Relaxed crystal structures

LiAuF2 (R-3m), relaxed in r2SCAN:
{"group": "R-3m", "cell": {"a": 2.978, "c": 18.643}, "sites": [["Li", "3a", 0, 0, 0], ["Au", "3b", 0, 0, 0.5], ["F", "6c", 0, 0, 0.3892]]}

NaLi2N (R-3m), relaxed in r2SCAN:
{"group": "R-3m", "cell": {"a": 3.484, "c": 13.421}, "sites": [["N", "3a", 0, 0, 0], ["Na", "3b", 0, 0, 0.5], ["Li", "6c", 0, 0, 0.3066]]}

NaLi2N (Fm-3m), relaxed in r2SCAN:
{"group": "Fm-3m", "cell": {"a": 5.321}, "sites": [["N", "4a", 0, 0, 0], ["Na", "4b", 0.5, 0.5, 0.5], ["Li", "8c", 0.25, 0.25, 0.25]]}

NaLi2P (Fm-3m), relaxed in r2SCAN:
{"group": "Fm-3m", "cell": {"a": 6.223}, "sites": [["Na", "4a", 0, 0, 0], ["Li", "8c", 0.25, 0.25, 0.25], ["P", "4b", 0.5, 0.5, 0.5]]}

Li2CaC (R-3m), relaxed in r2SCAN:
{"group": "R-3m", "cell": {"a": 3.794, "c": 13.073}, "sites": [["C", "3a", 0, 0, 0], ["Ca", "3b", 0, 0, 0.5], ["Li", "6c", 0, 0, 0.3042]]}

Li2CaC (P6/mmm), relaxed in r2SCAN:
{"group": "P6/mmm", "cell": {"a": 3.998, "c": 4.906}, "sites": [["C", "1a", 0, 0, 0], ["Ca", "1b", 0, 0, 0.5], ["Li", "2c", "1/3", "2/3", 0]]}

Li2AuCl (R-3m), relaxed in r2SCAN:
{"group": "R-3m", "cell": {"a": 3.553, "c": 19.289}, "sites": [["Au", "3a", 0, 0, 0], ["Cl", "3b", 0, 0, 0.5], ["Li", "6c", 0, 0, 0.242]]}

KLi2P (R-3m), relaxed in r2SCAN:
{"group": "R-3m", "cell": {"a": 4.305, "c": 16.491}, "sites": [["P", "3a", 0, 0, 0], ["K", "3b", 0, 0, 0.5], ["Li", "6c", 0, 0, 0.3133]]}

Li2MgC (Fm-3m), relaxed in r2SCAN:
{"group": "Fm-3m", "cell": {"a": 5.42}, "sites": [["Li", "8c", 0.25, 0.25, 0.25], ["Mg", "4a", 0, 0, 0], ["C", "4b", 0.5, 0.5, 0.5]]}
